Relaxed structures: Pm-3m Ni3Si(110) on P63/mmc MnSb(10-10)

4 cells of Ni3Si(110) on 3 of MnSb(10-10), with [001] along [1-21-3]; the film is strained by +3.3% and +2.1% in the plane and −1.4% along its normal. The learned potential PET-MAD placed the film on the substrate, for up to three pairs of terminations. DFT then relaxed up to 6 Å on each side of the interface, with the rest of the substrate held and the rest of the film rigid, and the same atoms of each slab alone.

The interface (24 Mn, 60 Ni, 24 Sb and 20 Si atoms), relaxed in r2SCAN+rVV10:
128
Lattice="4.1246 5.7632 0 -8.2493 5.7632 0 0 0 38.4" pbc="T T F"
Sb 0 1.441 6.765
Sb -4.125 7.204 6.765
Sb 0 7.204 6.765
Mn -2.062 2.882 7.956
Mn 2.062 2.882 7.956
Mn -6.187 5.763 7.956
Mn -2.062 5.763 7.956
Mn 2.062 5.763 7.956
Mn -2.062 8.645 7.956
Sb -4.125 4.322 9.146
Sb 0 4.322 9.146
Sb -4.125 10.086 9.146
Sb -2.062 1.441 10.337
Sb -6.187 7.204 10.337
Sb -2.062 7.204 10.337
Mn 0 0 11.528
Mn -4.125 2.882 11.528
Mn 0 2.882 11.528
Mn -4.125 5.763 11.528
Mn 0 5.763 11.528
Mn -4.125 8.645 11.528
Sb -6.187 4.322 12.718
Sb -2.062 4.322 12.718
Sb 2.062 4.322 12.718
Sb 0 1.441 13.909
Sb -4.125 7.204 13.909
Sb 0 7.204 13.909
Mn -2.078 2.909 15.079
Mn 2.043 2.892 15.087
Mn -6.154 5.774 15.095
Mn -2.057 5.766 15.106
Mn 2.024 5.775 15.117
Mn -2.036 8.662 15.1
Sb -4.139 10.106 16.149
Sb -4.112 4.33 16.31
Sb -0.01 4.266 16.321
Sb -2.141 1.554 17.447
Sb -6.217 7.232 17.483
Sb -1.908 7.262 17.486
Mn -4.052 8.678 18.425
Mn 4.02 5.766 18.454
Mn 0.077 5.733 18.591
Mn -4.013 5.844 18.558
Mn -0.072 2.797 18.823
Mn 0.069 8.437 19.477
Sb -6.286 4.408 19.558
Sb 2.082 4.273 19.878
Sb -1.991 4.622 20.006
Ni 2.122 6.76 19.976
Ni -5.253 7.437 20.093
Ni -7.47 6.8 20.436
Ni -2.574 7.549 20.45
Ni -4.457 5.225 21.001
Ni -0.292 6.454 20.962
Ni -4.053 9.42 21.105
Ni -0.835 2.659 21.221
Ni 1.681 2.987 21.981
Ni -0.438 8.728 22.046
Ni 3.567 5.941 22.134
Ni -2.376 5.852 22.214
Si -4.394 7.297 22.164
Si 1.542 7.261 22.161
Si -2.321 10.25 22.308
Si -0.308 4.496 22.352
Ni -6.462 6.574 23.135
Ni -2.364 3.591 23.178
Ni -2.507 8.115 23.195
Ni 1.614 5.145 23.309
Ni -4.415 5.08 23.404
Ni -0.402 6.665 23.391
Ni -4.58 9.55 23.403
Ni -0.212 2.244 23.452
Si 1.718 3.012 24.526
Si 3.765 5.883 24.534
Ni -4.5 7.326 24.51
Ni 1.736 7.298 24.523
Si -0.372 8.759 24.538
Ni -0.425 4.455 24.603
Si -2.438 5.889 24.566
Ni -2.444 10.22 24.576
Ni -2.517 3.74 25.664
Ni 1.715 5.144 25.725
Ni -6.614 6.657 25.656
Ni -2.4 8.017 25.677
Ni -0.425 2.314 25.803
Ni -4.542 5.212 25.783
Ni -0.333 6.607 25.771
Ni -4.472 9.459 25.78
Ni 1.687 3.006 26.939
Si -0.375 4.447 26.939
Ni -2.438 5.888 26.939
Ni 3.749 5.888 26.939
Si -4.5 7.329 26.939
Si 1.687 7.329 26.939
Ni -0.375 8.769 26.939
Si -2.438 10.21 26.939
Ni -0.369 2.28 28.15
Ni -2.443 3.731 28.147
Ni -4.494 5.162 28.15
Ni 1.693 5.162 28.15
Ni -6.568 6.612 28.147
Ni -0.381 6.612 28.147
Ni -2.431 8.043 28.15
Ni -4.505 9.494 28.147
Si 1.69 3.007 29.331
Ni -0.376 4.448 29.276
Si -2.435 5.888 29.331
Si 3.752 5.888 29.331
Ni -4.501 7.33 29.276
Ni 1.686 7.33 29.276
Si -0.373 8.77 29.331
Ni -2.438 10.211 29.276
Ni -0.397 2.302 30.605
Ni -2.421 3.714 30.603
Ni -4.521 5.184 30.605
Ni 1.666 5.184 30.605
Ni -6.545 6.595 30.603
Ni -0.358 6.595 30.603
Ni -2.459 8.065 30.605
Ni -4.483 9.477 30.603
Ni 1.685 3.008 31.614
Si -0.377 4.449 31.555
Ni -2.44 5.89 31.614
Ni 3.747 5.89 31.614
Si -4.502 7.33 31.555
Si 1.685 7.331 31.555
Ni -0.378 8.771 31.614
Si -2.44 10.212 31.555

The strained slab of Pm-3m Ni3Si(110) alone (60 Ni and 20 Si atoms), relaxed in r2SCAN+rVV10:
80
Lattice="4.1246 5.7632 0 -8.2493 5.7632 0 0 0 24" pbc="T T F"
Ni -0.361 2.357 6.722
Ni -2.377 3.753 6.722
Ni -4.486 5.239 6.722
Ni 1.701 5.239 6.722
Ni -6.501 6.635 6.722
Ni -0.314 6.635 6.722
Ni -2.424 8.12 6.722
Ni -4.439 9.516 6.722
Si -0.337 4.495 7.736
Si -4.462 7.377 7.736
Si 1.725 7.377 7.736
Si -2.4 10.259 7.736
Ni 1.724 3.055 7.83
Ni -2.4 5.936 7.83
Ni 3.787 5.936 7.83
Ni -0.338 8.818 7.83
Ni -0.333 2.33 9.031
Ni -2.405 3.778 9.03
Ni -4.458 5.212 9.031
Ni 1.729 5.212 9.031
Ni -6.529 6.66 9.03
Ni -0.343 6.66 9.03
Ni -2.395 8.093 9.031
Ni -4.467 9.541 9.03
Si 1.725 3.054 10.212
Ni -0.338 4.495 10.187
Si -2.4 5.936 10.212
Si 3.787 5.936 10.212
Ni -4.463 7.377 10.187
Ni 1.724 7.377 10.187
Si -0.338 8.818 10.212
Ni -2.4 10.258 10.187
Ni -0.337 2.333 11.411
Ni -2.402 3.776 11.409
Ni -4.462 5.215 11.411
Ni 1.725 5.215 11.411
Ni -6.527 6.657 11.409
Ni -0.34 6.657 11.409
Ni -2.4 8.097 11.411
Ni -4.464 9.539 11.409
Ni 1.724 3.054 12.601
Si -0.338 4.495 12.601
Ni -2.4 5.936 12.601
Ni 3.787 5.936 12.601
Si -4.463 7.376 12.601
Si 1.724 7.376 12.601
Ni -0.338 8.817 12.601
Si -2.4 10.258 12.601
Ni -0.332 2.328 13.812
Ni -2.406 3.779 13.809
Ni -4.456 5.209 13.812
Ni 1.731 5.209 13.812
Ni -6.53 6.66 13.809
Ni -0.343 6.66 13.809
Ni -2.394 8.091 13.812
Ni -4.468 9.542 13.809
Ni -0.338 4.496 14.938
Ni -4.463 7.377 14.938
Ni 1.724 7.377 14.938
Ni -2.401 10.259 14.938
Si 1.727 3.054 14.993
Si -2.398 5.936 14.993
Si 3.789 5.936 14.993
Si -0.335 8.818 14.993
Ni -0.36 2.35 16.267
Ni -2.383 3.761 16.265
Ni -4.484 5.231 16.267
Ni 1.703 5.231 16.267
Ni -6.508 6.643 16.265
Ni -0.321 6.643 16.265
Ni -2.422 8.113 16.267
Ni -4.445 9.524 16.265
Si -0.34 4.497 17.217
Si -4.465 7.378 17.217
Si 1.722 7.378 17.217
Si -2.402 10.26 17.217
Ni 1.722 3.056 17.277
Ni -2.403 5.937 17.277
Ni 3.784 5.937 17.277
Ni -0.34 8.819 17.277

The interface (24 Mn, 60 Ni, 24 Sb and 20 Si atoms), relaxed in r2SCAN+rVV10:
128
Lattice="4.1246 5.7632 0 -8.2493 5.7632 0 0 0 40.32" pbc="T T F"
Sb 0 1.441 7.403
Sb -4.125 7.204 7.403
Sb 0 7.204 7.403
Mn -2.062 2.882 8.594
Mn 2.062 2.882 8.594
Mn -6.187 5.763 8.594
Mn -2.062 5.763 8.594
Mn 2.062 5.763 8.594
Mn -2.062 8.645 8.594
Sb -4.125 4.322 9.784
Sb 0 4.322 9.784
Sb -4.125 10.086 9.784
Sb -2.062 1.441 10.975
Sb -6.187 7.204 10.975
Sb -2.062 7.204 10.975
Mn 0 0 12.166
Mn -4.125 2.882 12.166
Mn 0 2.882 12.166
Mn -4.125 5.763 12.166
Mn 0 5.763 12.166
Mn -4.125 8.645 12.166
Sb -6.187 4.322 13.356
Sb -2.062 4.322 13.356
Sb 2.062 4.322 13.356
Sb 0 1.441 14.547
Sb -4.125 7.204 14.547
Sb 0 7.204 14.547
Mn -2.068 8.672 15.65
Mn -2.056 2.894 15.714
Mn -2.089 5.731 15.674
Mn -6.185 5.761 15.726
Mn 2.051 2.89 15.789
Mn 2.088 5.808 15.849
Sb -4.136 4.243 16.89
Sb -0.03 4.36 16.942
Sb -4.09 10.064 16.93
Sb -2.085 7.234 17.868
Sb -6.234 7.171 18.183
Sb -2.057 1.706 18.257
Mn -4.094 5.66 19.154
Mn 0.047 6.019 19.219
Mn -4.104 8.497 19.304
Mn -0.112 3.094 19.519
Sb 2.252 4.566 19.821
Mn 0.314 0.451 20.079
Ni -1.897 7.403 20.315
Sb -2.15 9.955 20.607
Mn -3.782 2.709 20.759
Sb -1.873 4.892 20.761
Ni -6.318 8.109 20.912
Ni 2.187 6.719 21.157
Ni -4.137 6.817 21.236
Ni -0.248 6.369 22.081
Ni -4.304 9.121 22.135
Si -0.011 1.907 22.207
Ni -6.304 6.165 22.286
Ni -1.958 3.109 22.44
Si 1.928 4.79 22.476
Si -4.333 4.882 22.532
Si -2.282 7.643 22.495
Ni -0.048 4.204 23.417
Ni -2.236 5.445 23.426
Ni 3.933 5.557 23.367
Ni -6.345 8.394 23.393
Ni -0.141 8.494 23.395
Ni -2.275 9.781 23.427
Ni 1.742 6.842 23.536
Ni -4.303 7.011 23.585
Ni -0.234 1.962 24.565
Si -2.251 3.342 24.748
Si -6.377 6.238 24.697
Si -0.191 6.239 24.683
Ni -2.171 7.636 24.728
Si -4.294 9.147 24.673
Ni 1.973 4.736 24.773
Ni -4.315 4.803 24.767
Ni -0.174 4.07 25.853
Ni -2.227 5.502 25.895
Ni 1.917 6.948 25.895
Ni -4.284 6.974 25.919
Ni -6.39 8.343 25.872
Ni -0.148 8.383 25.888
Ni -2.253 9.822 25.862
Ni -4.249 11.325 25.863
Si -0.167 1.909 27.096
Ni -2.229 3.35 27.096
Si -4.292 4.791 27.096
Si 1.895 4.791 27.096
Ni -6.354 6.232 27.096
Ni -0.167 6.232 27.096
Si -2.229 7.672 27.096
Ni -4.292 9.113 27.096
Ni -0.144 4.055 28.262
Ni -2.199 5.491 28.334
Ni -4.269 6.936 28.262
Ni 1.918 6.936 28.262
Ni -6.324 8.372 28.334
Ni -0.137 8.373 28.334
Ni -2.206 9.818 28.262
Ni -4.262 11.254 28.334
Ni -0.16 1.904 29.468
Si -2.236 3.359 29.495
Ni -4.285 4.786 29.468
Ni 1.902 4.786 29.468
Si -6.361 6.241 29.495
Si -0.174 6.241 29.495
Ni -2.223 7.667 29.468
Si -4.299 9.122 29.495
Ni -0.238 4.116 30.622
Ni -4.362 6.998 30.622
Ni 1.825 6.998 30.622
Ni -2.3 9.88 30.622
Ni 1.834 2.671 30.809
Ni -2.291 5.552 30.809
Ni 3.896 5.552 30.809
Ni -0.229 8.434 30.809
Si -0.139 1.894 31.789
Ni -2.221 3.345 31.841
Si -4.263 4.776 31.789
Si 1.923 4.776 31.789
Ni -6.346 6.226 31.841
Ni -0.159 6.226 31.841
Si -2.201 7.657 31.789
Ni -4.283 9.108 31.841
Ni 0.261 3.784 32.879
Ni -3.863 6.666 32.879
Ni 2.324 6.666 32.879
Ni -1.801 9.548 32.879

The strained slab of Pm-3m Ni3Si(110) alone (60 Ni and 20 Si atoms), relaxed in r2SCAN+rVV10:
80
Lattice="4.1246 5.7632 0 -8.2493 5.7632 0 0 0 25.6" pbc="T T F"
Ni -4.857 6.802 6.958
Ni 1.307 2.52 7.103
Ni -2.888 5.453 7.101
Ni 1.715 6.565 7.083
Si -0.587 1.665 8.081
Ni -2.662 3.137 8.082
Si -4.739 4.614 8.108
Si 1.484 4.573 8.093
Ni -6.806 6.023 8.108
Ni -0.608 6.009 8.069
Si -2.714 7.459 8.113
Ni -4.743 8.901 8.101
Ni -0.492 3.776 9.01
Ni 3.466 5.328 9.126
Ni -0.68 8.227 9.051
Ni -2.678 9.621 9.125
Ni -4.666 6.697 9.236
Ni 1.366 6.793 9.314
Ni 1.542 2.356 9.372
Ni -2.548 5.218 9.36
Ni -0.617 1.7 10.428
Si -2.688 3.122 10.442
Ni -4.733 4.565 10.443
Ni 1.447 4.579 10.437
Si -0.598 6.036 10.433
Ni -2.658 7.461 10.449
Si -4.718 8.927 10.447
Si -6.821 5.997 10.451
Ni -0.688 3.909 11.523
Ni 3.525 5.291 11.608
Ni -4.796 6.777 11.596
Ni -0.59 8.165 11.594
Ni -2.672 9.621 11.601
Ni 1.387 2.458 11.714
Ni -2.735 5.338 11.708
Ni 1.468 6.728 11.659
Si -0.617 1.699 12.835
Ni -2.679 3.14 12.835
Si -4.742 4.581 12.835
Si 1.445 4.581 12.835
Ni -6.804 6.022 12.835
Ni -0.617 6.022 12.835
Si -2.679 7.463 12.835
Ni -4.742 8.903 12.835
Ni -0.594 3.845 14
Ni -4.719 6.727 14
Ni 1.468 6.727 14
Ni -2.656 9.608 14
Ni 1.475 2.4 14.073
Ni -2.649 5.281 14.073
Ni 3.538 5.281 14.073
Ni -0.587 8.163 14.073
Ni -0.61 1.694 15.206
Si -2.686 3.149 15.233
Ni -4.735 4.576 15.206
Ni 1.452 4.576 15.206
Si -6.811 6.031 15.233
Si -0.624 6.031 15.233
Ni -2.672 7.457 15.206
Si -4.749 8.913 15.233
Ni -0.688 3.907 16.36
Ni -4.812 6.788 16.36
Ni 1.375 6.788 16.36
Ni -2.75 9.67 16.36
Ni 1.384 2.461 16.547
Ni -2.741 5.342 16.547
Ni 3.446 5.342 16.547
Ni -0.679 8.224 16.547
Si -0.589 1.684 17.528
Si -4.713 4.566 17.528
Si 1.474 4.566 17.528
Si -2.651 7.447 17.528
Ni -2.671 3.135 17.579
Ni -6.796 6.017 17.579
Ni -0.609 6.017 17.579
Ni -4.733 8.898 17.579
Ni -0.189 3.575 18.618
Ni -4.313 6.456 18.618
Ni 1.874 6.456 18.618
Ni -2.251 9.338 18.618

The interface (24 Mn, 60 Ni, 24 Sb and 20 Si atoms), relaxed in r2SCAN+rVV10:
128
Lattice="4.1246 5.7632 0 -8.2493 5.7632 0 0 0 38.4" pbc="T T F"
Sb 0 1.441 6.744
Sb -4.125 7.204 6.744
Sb 0 7.204 6.744
Mn -2.062 2.882 7.934
Mn 2.062 2.882 7.934
Mn -6.187 5.763 7.934
Mn -2.062 5.763 7.934
Mn 2.062 5.763 7.934
Mn -2.062 8.645 7.934
Sb -4.125 4.322 9.125
Sb 0 4.322 9.125
Sb -4.125 10.086 9.125
Sb -2.062 1.441 10.316
Sb -6.187 7.204 10.316
Sb -2.062 7.204 10.316
Mn 0 0 11.506
Mn -4.125 2.882 11.506
Mn 0 2.882 11.506
Mn -4.125 5.763 11.506
Mn 0 5.763 11.506
Mn -4.125 8.645 11.506
Sb -6.187 4.322 12.697
Sb -2.062 4.322 12.697
Sb 2.062 4.322 12.697
Sb 0 1.441 13.888
Sb -4.125 7.204 13.888
Sb 0 7.204 13.888
Mn -2.091 2.907 15.069
Mn 2.063 2.889 15.055
Mn -2.068 5.744 15.066
Mn -6.153 5.768 15.061
Mn 2.045 5.773 15.082
Mn -2.045 8.66 15.058
Sb 0.018 4.246 16.237
Sb -4.115 10.123 16.168
Sb -4.14 4.331 16.358
Sb -2.007 1.522 17.448
Sb -6.201 7.229 17.436
Sb -2.022 7.2 17.418
Mn 0.14 5.755 18.434
Mn -4.067 8.647 18.44
Mn -8.202 5.781 18.556
Mn -4.146 5.902 18.777
Mn -0.082 8.465 18.845
Mn -0.013 2.691 19.071
Sb 2.131 4.206 19.576
Sb -1.959 4.574 19.588
Sb -2.142 10.114 19.673
Ni 2.172 6.701 19.98
Ni -2.671 7.587 20.398
Si -0.452 6.615 20.675
Si 0.261 0.953 20.99
Si -3.055 2.708 21.052
Ni -4.306 4.513 21.11
Si -4.498 8.579 21.144
Ni 0.429 4.736 21.344
Ni -0.939 2.833 21.592
Ni 1.587 2.571 21.931
Ni 3.207 4.978 21.892
Ni -2.249 5.577 21.93
Ni -4.624 6.627 22.116
Ni -2.727 9.689 22.072
Ni -0.888 8.125 22.193
Ni 1.529 6.727 22.304
Ni -7 6.121 23.092
Ni -2.883 3.303 23.252
Si -2.787 7.474 23.328
Si 1.385 4.544 23.399
Si -4.857 4.597 23.369
Ni -0.498 6.007 23.442
Ni -4.714 8.843 23.425
Si -0.668 1.661 23.48
Ni -0.735 3.806 24.391
Ni 3.39 5.316 24.436
Ni -2.735 5.399 24.435
Ni 1.379 2.445 24.466
Ni -4.922 6.683 24.506
Ni -0.728 8.212 24.544
Ni -2.71 9.76 24.497
Ni 1.404 6.899 24.608
Si -2.753 3.216 25.712
Ni -4.781 4.6 25.741
Ni 1.323 4.638 25.696
Si -6.898 6.05 25.705
Si -0.734 6.065 25.742
Ni -2.815 7.534 25.687
Ni -0.647 1.72 25.767
Si -4.836 8.943 25.768
Ni 1.365 2.458 26.912
Ni -0.698 3.899 26.912
Ni -2.76 5.34 26.912
Ni 3.427 5.34 26.912
Ni -4.822 6.781 26.912
Ni 1.365 6.781 26.912
Ni -0.697 8.222 26.912
Ni -2.76 9.662 26.912
Si -0.695 1.739 28.113
Ni -2.76 3.179 28.118
Si -4.819 4.621 28.113
Si 1.368 4.621 28.113
Ni -6.885 6.061 28.118
Ni -0.698 6.061 28.118
Si -2.757 7.502 28.113
Ni -4.822 8.942 28.118
Ni 1.361 2.462 29.282
Ni -0.697 3.898 29.284
Ni -2.764 5.344 29.282
Ni 3.423 5.344 29.282
Ni -4.822 6.78 29.284
Ni 1.365 6.78 29.284
Ni -0.702 8.225 29.282
Ni -2.759 9.662 29.284
Ni -0.697 1.739 30.481
Ni -4.821 4.62 30.481
Ni 1.366 4.62 30.481
Ni -2.759 7.502 30.481
Si -2.754 3.18 30.588
Si -6.879 6.062 30.588
Si -0.692 6.062 30.588
Si -4.817 8.943 30.588
Ni 1.403 2.429 31.597
Ni -0.727 3.929 31.601
Ni -2.721 5.31 31.597
Ni 3.466 5.31 31.597
Ni -4.852 6.81 31.601
Ni 1.335 6.81 31.601
Ni -0.659 8.192 31.597
Ni -2.79 9.692 31.601

The strained slab of Pm-3m Ni3Si(110) alone (60 Ni and 20 Si atoms), relaxed in r2SCAN+rVV10:
80
Lattice="4.1246 5.7632 0 -8.2493 5.7632 0 0 0 24" pbc="T T F"
Ni -0.731 1.607 6.705
Ni -4.852 4.487 6.706
Ni 1.336 4.487 6.706
Ni -2.793 7.37 6.705
Si -2.793 3.048 6.787
Si -6.917 5.93 6.788
Si -0.73 5.93 6.788
Si -4.855 8.812 6.787
Ni 1.35 2.313 7.724
Ni -0.748 3.783 7.722
Ni -2.773 5.196 7.724
Ni 3.414 5.196 7.725
Ni -4.873 6.663 7.722
Ni 1.314 6.664 7.722
Ni -0.713 8.076 7.725
Ni -2.81 9.546 7.722
Si -0.727 1.606 8.995
Si -4.852 4.488 8.995
Si 1.334 4.488 8.995
Si -2.79 7.37 8.995
Ni -2.792 3.048 9.056
Ni -6.916 5.929 9.058
Ni -0.727 5.927 9.058
Ni -4.852 8.809 9.057
Ni 1.328 2.333 10.181
Ni -0.721 3.76 10.18
Ni -2.797 5.214 10.181
Ni 3.389 5.212 10.181
Ni -4.845 6.643 10.18
Ni 1.344 6.644 10.179
Ni -0.735 8.094 10.181
Ni -2.782 9.524 10.179
Ni -0.727 1.605 11.388
Si -2.79 3.047 11.422
Ni -4.853 4.487 11.387
Ni 1.333 4.488 11.387
Si -6.915 5.929 11.422
Si -0.728 5.929 11.422
Ni -2.791 7.37 11.387
Si -4.852 8.811 11.422
Ni 1.333 2.327 12.589
Ni -0.729 3.767 12.589
Ni -2.791 5.208 12.589
Ni 3.396 5.208 12.589
Ni -4.854 6.649 12.589
Ni 1.333 6.649 12.589
Ni -0.729 8.09 12.589
Ni -2.791 9.53 12.589
Si -0.726 1.607 13.79
Ni -2.791 3.047 13.795
Si -4.851 4.489 13.79
Si 1.336 4.489 13.79
Ni -6.916 5.929 13.795
Ni -0.729 5.929 13.795
Si -2.789 7.371 13.79
Ni -4.854 8.81 13.795
Ni 1.329 2.33 14.959
Ni -0.728 3.767 14.961
Ni -2.796 5.212 14.959
Ni 3.392 5.212 14.959
Ni -4.853 6.648 14.961
Ni 1.334 6.648 14.961
Ni -0.733 8.094 14.959
Ni -2.791 9.53 14.961
Ni -0.728 1.607 16.157
Ni -4.853 4.489 16.157
Ni 1.334 4.489 16.157
Ni -2.791 7.37 16.157
Si -2.786 3.048 16.265
Si -6.91 5.93 16.265
Si -0.723 5.93 16.265
Si -4.848 8.812 16.265
Ni 1.372 2.297 17.274
Ni -0.759 3.797 17.278
Ni -2.753 5.178 17.274
Ni 3.434 5.178 17.274
Ni -4.883 6.678 17.278
Ni 1.304 6.678 17.278
Ni -0.69 8.06 17.274
Ni -2.821 9.56 17.278
